Relaxed structures: amorphous Ge20P10Se52Te18

A learned potential made each cell by melting and quenching, and DFT then relaxed it at 0 K.

A cell of the glass, with its volume free (Ge20P10Se52Te18), relaxed in r2SCAN+rVV10:
100
Lattice="14.6012 0 0 0 14.6012 0 0 0 14.6012" pbc="T T T"
P 0.098 5.606 0.009
Se 1.606 8.96 0.102
Se 1.778 13.007 0.293
P 11.319 14.071 0.251
Se 0.502 2.189 0.734
Te 11.27 10.392 0.782
Ge 2.795 10.918 0.815
Se 5.455 7.586 1.039
Ge 14.216 12.362 1.016
Ge 7.862 14.342 1.02
Se 12.48 8.162 1.076
Se 9.957 0.867 1.408
Se 3.938 3.479 1.353
P 0.047 4.146 1.654
Ge 5.542 9.901 1.691
Se 7.797 4.635 1.766
Ge 0.03 8.914 1.876
Se 12.825 14.026 1.975
Te 2.27 5.057 2.518
Ge 6.921 6.657 2.689
Se 14.511 11.007 2.934
Se 8.783 8.076 2.983
Se 3.622 10.487 3.001
Se 6.886 13.579 3.021
Te 7.672 10.396 3.152
Se 0.596 7.524 3.747
Se 11.716 5.719 3.979
Se 12.932 2.015 4.155
Te 4.793 6.622 4.223
Se 5.629 2.232 4.306
Se 9.549 1.521 4.555
Ge 13.033 7.508 4.815
Se 11.699 9.482 4.834
Ge 7.281 0.516 5.012
Te 0.819 1.884 5.059
Se 8.315 5.028 5.14
Ge 12.652 4.013 5.358
Te 10.264 12.886 5.554
P 5.197 12.375 5.67
Se 3.155 13.477 5.67
Ge 6.416 3.775 5.88
Ge 9.325 3.147 6.235
Te 0.45 4.515 6.153
Se 0.378 10.79 6.332
Se 4.852 5.437 6.523
Se 4.435 10.4 6.613
Te 9.038 10.805 6.845
Se 9.726 7.432 7.014
P 11.083 9.327 7.04
Ge 2.486 11.676 7.039
Se 13.466 7.053 7.139
Se 11.322 3.784 7.332
Se 11.915 13.614 7.335
Se 2.567 7.821 7.532
Te 6.733 13.334 7.48
Te 3.005 2.645 7.589
Se 7.517 2.667 7.726
Ge 0.431 8.827 7.664
P 10.526 0.419 8.461
Te 0.576 1.52 8.479
Te 4.613 1.081 9.081
Se 6.883 6.957 9.102
P 0.406 13.369 9.178
Ge 9.189 7.347 9.324
Se 2.44 12.405 9.33
Te 6.191 11.639 9.684
Se 12.011 1.453 9.827
P 9.461 13.609 9.815
Ge 2.685 7.306 9.894
Se 14.588 9.473 9.889
Se 3.89 5.291 10.092
Se 9.71 9.399 10.435
Se 10.106 5.472 10.563
Se 3.978 9.16 10.65
Te 0.251 7.1 10.824
Te 0.94 2.691 10.981
Se 8.669 0.717 11.123
Ge 5.807 6.281 11.145
Se 11.015 12.547 11.065
Se 5.223 13.296 11.359
Se 0.154 13.565 11.386
Ge 12.474 14.362 11.45
Te 11.726 8.591 11.776
Te 3.445 1.738 11.877
Se 6.287 4.345 12.466
P 10.386 6.634 12.467
Se 5.056 8.127 12.451
Ge 7.12 14.16 12.517
Se 13.149 4.655 13.104
Se 1.868 5.144 13.314
Se 8.502 7.332 13.449
Se 12.385 0.966 13.471
Se 9.854 3.64 13.553
Se 13.048 11.339 13.816
Ge 7.941 5.032 14.027
Se 8.182 12.597 14.002
P 11.256 5.354 14.078
Te 6.293 1.344 14.221
Ge 2.494 2.91 14.155
Se 4.887 11.092 14.309

A cell of the glass, with its volume free (Ge20P10Se52Te18), relaxed in r2SCAN+rVV10:
100
Lattice="14.584 0 0 0 14.584 0 0 0 14.584" pbc="T T T"
P 11.939 5.529 0.184
Te 8.51 14.089 0.232
Se 13.233 0.091 0.338
Se 2.495 0.385 0.38
Se 11.384 8.866 0.365
Se 9.648 5.632 0.6
Se 7.518 9.144 0.681
Se 0.019 7.902 0.957
Te 9.047 2 1.225
Te 2.696 11.388 1.234
Te 5.405 11.757 1.172
Se 5.022 2.63 1.269
Ge 9.45 7.904 1.342
Se 12.483 3.774 1.51
P 12.492 7.256 1.53
Ge 3.767 4.588 1.719
Se 1.413 4.555 1.945
P 1.856 13.681 2.081
Se 13.444 11.244 2.272
Te 6.068 8.715 2.728
Ge 14.525 9.237 2.972
Se 8.176 12.136 3.308
Se 14.572 1.24 3.384
Se 3.69 14.012 3.489
P 6.678 4.523 3.692
Se 4.624 5.558 3.735
Se 9.764 8.293 3.684
Se 11.384 14.052 3.71
Te 8.76 1.817 3.927
Ge 1.051 3.283 3.908
Se 1.956 9.541 4.207
Ge 12.844 12.276 4.335
Se 6.296 2.332 4.353
Ge 6.873 10.538 4.485
Se 13.259 8.036 4.581
Te 10.002 5.975 4.667
Ge 9.788 12.748 4.938
Se 3.101 2.773 5.086
Te 13.731 4.593 5.219
Ge 0.778 0.366 5.444
P 3.097 0.517 5.38
Se 4.899 11.417 5.532
Se 11.973 2.815 5.595
Se 0.265 12.664 5.588
Se 11.259 11.016 5.653
Te 7.554 5.57 5.806
Ge 0.575 8.58 5.918
Te 4.196 7.408 6.485
Se 7.913 9.694 6.469
Se 8.51 13.881 6.625
Se 1.791 6.79 6.985
Se 0.516 1.602 7.482
Se 14.049 10.032 7.468
Ge 5.898 10.519 7.475
Ge 12.747 1.711 7.583
Se 12.238 13.976 7.633
Te 12.838 6.268 8.192
Te 5.899 2.622 8.381
Se 10.685 7.618 8.367
Ge 10.044 13.657 8.418
Se 4.795 8.733 8.604
Se 6.136 12.31 9.022
Se 10.188 11.371 9.119
Te 4.833 4.892 9.345
P 0.461 9.225 9.336
Se 12.17 3.012 9.48
Se 8.737 4.697 9.635
Se 1.647 11.131 9.73
Se 9.314 0.443 10.19
P 9.788 6.594 10.158
Te 4.755 0.805 10.295
P 8.301 8.233 10.633
Ge 13.316 6.93 10.697
Ge 11.444 1.27 10.934
Se 13.348 9.294 10.884
Se 13.477 0.003 11.01
Ge 6.785 5.055 11.035
P 5.719 11.308 11.048
Te 2.574 7.282 11.087
Ge 9.519 11.553 11.38
P 13.064 12.368 11.521
Se 0.573 5.807 11.734
Te 3.17 2.356 11.802
Se 11.295 6.095 11.768
Ge 2.093 11.133 12.045
Se 4.045 12.601 12.047
Se 9.668 9.265 12.107
Se 7.411 12.513 12.131
Se 7.017 7.142 12.162
Se 7.039 3.395 12.709
Se 11.197 12.564 12.843
Se 10.771 2.408 12.905
Se 0.068 2.916 12.969
Te 2.945 8.966 13.191
Se 0.103 11.96 13.235
Ge 0.573 0.334 13.285
Ge 4.82 3.447 13.595
Ge 12.811 2.284 14.206
Se 4.007 5.649 14.165
Te 5.747 14.319 14.58

A cell of the glass, with its volume free (Ge20P10Se52Te18), relaxed in r2SCAN+rVV10:
100
Lattice="14.6432 0 0 0 14.6432 0 0 0 14.6432" pbc="T T T"
Ge 5.257 2.637 0.02
P 8.587 13.231 0.022
P 7.188 9.151 0.105
Se 6.063 0.39 0.225
Ge 0.291 12.641 0.278
Se 7.536 6.943 0.595
Se 10.508 4.358 0.703
Se 4.895 11.355 0.791
Se 1.172 10.688 1.299
Ge 2.902 12.294 1.633
Se 8.303 10.149 1.807
Se 13.522 13.728 1.846
Se 0.712 2.304 2
Se 4.664 3.714 2.046
Se 13.46 5.216 2.132
Se 9.23 13.698 2.191
P 0.983 4.533 2.554
Ge 6.411 11.411 2.609
P 7.109 13.672 3.141
Se 12.05 8.757 3.167
Te 10.084 7.132 3.375
P 5.887 2.42 3.569
Se 1.127 7.999 3.618
Ge 13.582 7.034 3.678
Se 2.689 13.362 3.742
Ge 0.257 13.512 3.797
Se 4.32 6.126 4.453
Se 9.755 1.499 4.552
Te 5.323 10.164 4.601
Se 7.046 3.919 4.871
Se 1.056 4.252 4.858
Te 14.16 1.043 4.975
Se 13.944 11.721 5.014
Se 4.215 2.085 5.09
Ge 2.064 6.401 5.087
Se 7.477 13.026 5.314
P 7.657 9.725 5.398
Se 12.885 5.874 5.678
Ge 4.867 4.259 5.856
Te 10.504 6.933 6.108
Te 11.169 2.78 6.224
Ge 9.09 14.576 6.195
Te 7.339 7.458 6.497
Se 11.037 13.264 6.543
Ge 0.123 12.381 7.161
Se 3.942 13.074 7.188
Se 2.031 7.309 7.286
Te 14.553 8.735 7.276
Te 0.47 0.301 7.453
Se 7.908 10.669 7.492
Te 2.328 11.029 7.52
Se 8.054 0.948 8.086
Ge 9.449 2.878 8.156
Te 4.304 4.846 8.259
Te 14.247 4.765 8.34
Se 8.046 4.779 8.614
P 7.3 8.764 8.653
Se 5.016 8.9 8.817
Se 13.286 11.445 8.825
Ge 11.39 12.892 8.837
Ge 13.356 7.192 9.146
Se 10.944 7.413 9.22
Te 5.471 12.778 9.152
Te 4.214 2.134 9.54
Se 10.96 3.243 9.999
Ge 9.926 5.366 9.978
Se 9.694 11.777 10.112
Se 11.615 0.147 10.267
Te 0.203 3.047 10.392
Se 1.874 13.273 10.372
Se 2.054 6.34 10.73
Se 13.943 8.699 10.938
Ge 5.132 9.127 11.215
Te 4.177 14.224 11.203
Se 5.909 6.901 11.44
P 3.86 3.583 11.601
Ge 9.959 13.658 11.553
Se 7.92 0.215 11.818
P 1.814 4.365 11.796
Se 6.606 10.916 11.837
Se 0.274 14.229 11.761
Se 8.964 5.919 12.059
Se 12.751 5.202 12.202
Se 3.089 9.64 12.298
Te 8.614 9.636 12.734
Ge 2.424 7.421 12.837
Ge 13.384 7.419 12.814
Se 13.91 12.383 12.79
Se 3.331 2.152 13.281
Se 6.836 3.866 13.412
Ge 10.838 5.791 13.474
Ge 5.918 6.086 13.675
Se 10.721 13.179 13.787
P 8.175 0.688 14.086
Se 11.461 8.026 14.101
Se 0.555 7.487 14.317
Te 14.316 2.733 14.352
Te 11.609 2.219 14.513
Se 3.706 6.227 14.504
Se 2.288 13.854 14.574

A cell of the glass, with its volume free (Ge20P10Se52Te18), relaxed in r2SCAN+rVV10:
100
Lattice="14.4988 0 0 0 14.4988 0 0 0 14.4988" pbc="T T T"
Se 11.751 0.757 0.058
Te 1.271 14.049 0.108
Te 3.875 2.074 0.426
Se 0.115 3.408 0.383
Te 10.395 4.718 0.453
Te 9.025 8.16 0.625
Se 8.339 13.456 0.711
Se 13.452 8.521 0.81
Ge 13.277 13.522 0.777
Se 3.548 8.404 1.219
Ge 7.492 11.307 1.376
Te 6.174 3.163 1.508
P 14.149 2.076 2.156
Te 12.142 5.556 2.442
Se 5.355 11.212 2.444
Ge 14.244 9.157 2.941
Se 9.155 10.543 2.905
Ge 8.147 14.408 2.887
Se 1.381 10.884 2.97
Se 9.677 1.677 3.08
Se 12.746 13.406 3.127
Se 2.186 14.275 3.15
Ge 4.45 7.602 3.248
P 1.606 2.02 3.335
Se 6.828 7.892 3.278
Se 12.741 3.369 3.535
Se 0.711 7.122 3.633
Se 5.954 0.425 3.735
Se 3.978 5.33 3.711
P 7.242 5.7 3.848
Ge 0.397 12.862 3.905
Se 12.232 9.614 4.074
Ge 5.833 12.625 4.26
Te 8.541 12.391 4.653
Se 3.894 8.819 5.235
P 5.629 5.467 5.343
Se 8.985 5.945 5.307
Se 0.556 2.24 5.386
Te 9.76 1.728 5.641
Se 6.161 3.284 5.552
Ge 1.744 7.907 5.599
Te 4.015 12.195 6.065
Ge 12.873 8.94 6.249
Se 0.248 12.919 6.278
Se 12.445 6.603 6.391
Se 7.233 9.326 6.431
Se 3.836 0.19 6.667
Ge 1.437 0.435 6.693
Ge 8.257 3.791 6.8
Se 1.953 5.929 6.861
Se 0.576 9.538 6.852
Se 11.414 10.481 7.274
Ge 8.727 7.521 7.416
Ge 14.255 5.933 7.749
Se 3.326 3.221 8.111
Se 13.745 3.655 8.076
Se 6.985 12.797 8.333
Ge 6.643 10.379 8.443
Se 6.918 6.309 8.67
Se 10.304 1.324 8.835
Se 6.87 1.886 8.9
Se 0.706 0.633 8.993
Se 4.308 10.148 9.009
Ge 1.212 2.961 9.208
P 10.392 13.547 9.319
Ge 4.652 2.086 9.782
Se 13.976 7.085 9.785
Te 11.815 10.257 9.772
Se 3.646 6.502 10.1
P 8.278 13.4 10.091
Se 8.023 9.599 10.238
Te 13.912 11.917 10.33
Te 8.594 5.525 10.456
Te 3.719 14.286 10.563
Ge 7.435 3.241 10.812
Ge 1.402 6.257 10.918
Se 1.353 10.324 10.973
Te 4.398 8.665 11.104
Ge 10.652 1.664 11.18
P 8.158 11.559 11.319
Se 1.386 3.86 11.423
Se 11.282 13.898 11.426
Se 12.52 3.088 11.487
Se 5.231 3.425 11.67
Se 5.98 11.877 12.14
P 5.733 14.159 12.053
P 14.318 9.148 12.23
Se 0.373 0.344 12.347
Se 8.732 2.149 12.509
Te 10.57 8.399 12.828
Se 9.705 11.358 12.772
Se 11.355 5.815 12.899
Se 1.021 7.312 13.029
Ge 13.438 1.942 13.36
Se 12.596 11.621 13.981
Te 4.098 6.418 14.105
P 14.42 10.265 14.206
Se 7.083 9.561 14.312
Te 6.602 5.36 14.39
Te 4.746 14.057 14.391

A cell of the glass, with its volume free (Ge20P10Se52Te18), relaxed in r2SCAN+rVV10:
100
Lattice="14.6221 0 0 0 14.6221 0 0 0 14.6221" pbc="T T T"
P 1.962 1.015 0.058
Se 6.171 2.039 0.057
P 9.334 5.645 0.148
Se 6.046 6.013 0.309
Se 2.317 3.038 1.022
Se 14.409 8.227 0.982
Se 0.385 12.258 1.028
Se 3.534 14.279 1.064
Ge 2.164 8.135 1.169
Ge 6.789 3.99 1.314
Se 11.695 14.213 1.501
Se 9.156 3.816 1.579
Se 3.274 10.151 1.804
Ge 14.093 10.32 2.077
Te 8.132 13.508 2.269
Se 11.75 10.384 2.38
Se 2.571 6.256 2.544
Ge 4.973 6.284 2.454
Se 6.127 12.093 2.81
Se 1.503 2.185 3.099
Ge 11.6 12.603 3.245
Ge 3.196 0.493 3.271
Se 5.649 4.231 3.425
Se 5.634 8.219 3.725
Se 9.297 8.651 3.902
Se 0.814 10.125 4.047
Se 12.869 6.896 4.075
Se 5.347 1.108 4.162
Se 9.553 12.956 4.346
Se 11.784 1.838 4.367
Ge 5.273 13.404 4.643
Se 2.876 13.213 4.687
Se 13.365 12.804 4.819
Te 7.489 7.242 5.241
Ge 14.097 8.561 5.227
Ge 11.056 7.906 5.268
P 14.405 3.443 5.676
Se 3.133 8.02 5.71
Ge 13.02 0.32 5.769
Se 0.616 1.285 5.77
P 10.891 3.057 6.068
Se 12.292 9.675 6.305
Te 6.67 10.395 6.373
Se 6.356 12.948 6.687
Se 1.048 7.551 6.789
Se 10.165 6.405 6.893
Te 7.094 3.177 7.048
Te 1.721 4.377 7.008
Te 5.37 5.445 7.026
Se 10.048 1.169 7.093
Te 3.949 10.137 7.051
Se 12.813 3.552 7.319
Se 0.516 12.951 7.69
Te 3.226 2.08 7.87
Ge 13.196 14.349 8.219
P 11.427 7.449 8.56
Te 6.492 7.212 8.771
Ge 1.641 0.008 8.906
Se 8.562 4.116 8.962
Ge 9.527 1.967 9.29
Te 9.976 9.319 9.315
Te 11.445 13.023 9.634
Se 7.789 0.421 9.737
Se 14.382 1.237 9.664
Te 1.643 9.741 9.797
Se 3.548 13.745 9.938
Se 3.016 5.747 10.015
Te 14.043 5.494 10.218
Ge 3.444 3.364 10.259
Te 11.336 5.667 10.349
Se 5.441 10.628 10.305
Se 14.093 10.839 10.549
Se 11.458 2.298 10.644
Ge 3.284 11.479 10.772
Te 5.091 6.596 11.133
Se 5.509 2.809 11.245
Te 8.667 7.607 11.371
Se 8.78 11.642 11.49
Ge 11.65 0.114 11.645
Se 1.781 2.629 11.812
Ge 8.248 13.953 11.783
Ge 6.547 11.455 12.232
P 12.645 8.249 12.263
Se 14.459 6.908 12.403
Te 8.293 4.748 12.682
P 13.825 10.111 12.736
Se 6.135 13.72 12.835
P 3.261 1.226 12.897
Se 13.675 0.149 12.957
Se 2.952 11.915 13.083
Se 9.871 0.182 13.236
Se 11.96 11.351 13.281
P 4.554 2.988 13.401
Se 3.074 7.916 13.593
Te 9.411 8.726 13.799
Ge 3.962 10.045 14.147
Se 6.337 10.034 14.116
P 11.725 7.925 14.295
Se 11.619 5.62 14.42
Ge 13.06 13.069 14.534

A cell of the glass, with its volume free (Ge20P10Se52Te18), relaxed in r2SCAN+rVV10:
100
Lattice="14.6139 0 0 0 14.6139 0 0 0 14.6139" pbc="T T T"
P 8.082 5.15 0.022
Ge 6.684 10.356 0.01
Se 8.15 12.144 0.236
Se 4.271 13.082 0.241
Ge 6.465 13.85 0.519
Se 0.447 6.085 1.026
Se 6.796 3.622 1.162
Te 11.534 3.862 1.327
Se 9.784 5.683 1.509
Te 9.422 0.529 1.635
Se 5.291 9.665 1.807
Se 1.713 11.345 1.773
Ge 4.009 11.642 2.117
Se 12.392 8.636 2.193
Te 13.245 13.131 2.366
Se 6.866 0.309 2.557
Se 3.45 5.898 2.691
Ge 14.018 7.037 2.931
Se 0.945 2.848 3.109
Se 10.289 12.274 3.225
Te 1.165 13.296 3.403
Se 8.621 8.977 3.719
P 8.28 11.263 3.751
Se 7.073 5.797 3.905
Ge 2.768 4.055 4.031
Se 4.541 2.499 4.153
P 12.301 11.686 4.204
Se 4.477 12.762 4.19
Te 0.875 8.711 4.283
Se 12.226 1.781 4.45
Se 12.891 5.615 4.534
Ge 2.834 7.105 4.627
Ge 13.89 3.464 4.682
Ge 6.261 3.881 5.069
P 13.702 0.192 5.265
Se 8.135 2.487 5.335
Se 4.655 8.5 5.333
Ge 6.304 6.837 5.886
Se 2.182 5.251 6.017
Ge 8.912 9.321 6.046
Se 7.918 11.483 5.998
Te 2.75 12.085 6.045
Se 12.44 13.106 6.064
Se 11.247 9.362 6.235
Se 0.189 3.167 6.906
Se 5.576 4.937 7.104
Te 5.491 14.456 7.144
Se 13.943 0.986 7.428
Ge 7.574 1.432 7.384
Se 7.867 7.731 7.425
Se 3.501 1.368 7.476
Se 9.529 0.097 7.608
Te 14.31 7.299 7.694
Te 4.517 11.113 8.077
Te 3.559 8.546 8.241
Se 14.169 9.823 8.182
Ge 11.813 9.664 8.536
Te 0.869 12.98 9.036
Se 7.804 2.786 9.34
Se 11.066 11.823 9.268
Ge 2.491 0.415 9.442
Ge 9.838 1.578 9.465
Se 11.789 2.936 9.64
Se 11.127 7.765 9.808
Te 7.413 12.661 10.117
Te 13.432 6.693 10.202
Se 2.446 5.911 10.426
P 6.562 10.367 10.392
Se 1.376 2.272 10.465
Se 8.635 9.478 10.73
Te 2.429 8.5 10.805
Se 6.355 6.689 10.948
P 9.595 11.577 11.007
P 12.5 1.256 11.075
Se 4.04 14.516 11.172
Te 1.846 11.654 11.325
Se 10.325 0.441 11.492
Ge 4.362 5.551 11.728
Se 5.087 3.319 11.764
P 14.309 10.349 11.769
Ge 3.155 1.968 12.042
Se 5.282 10.163 12.594
Se 14.184 4.075 12.656
Te 13.166 12.383 12.735
P 12.424 2.617 12.848
Ge 6.026 7.825 12.975
Se 9.025 3.743 13.128
Se 6.796 0.626 13.234
Se 11.854 6.987 13.324
Te 11.194 10.691 13.607
Se 0.439 9.254 13.678
Se 4.244 6.601 13.887
Te 0.675 0.093 14.035
Se 2.497 1.915 14.301
Ge 13.131 5.314 14.437
Se 7.889 8.323 14.367
Se 11.587 0.028 14.519
Ge 12.812 8.839 14.458
P 13.245 1.549 14.567
Ge 8.13 2.063 14.563
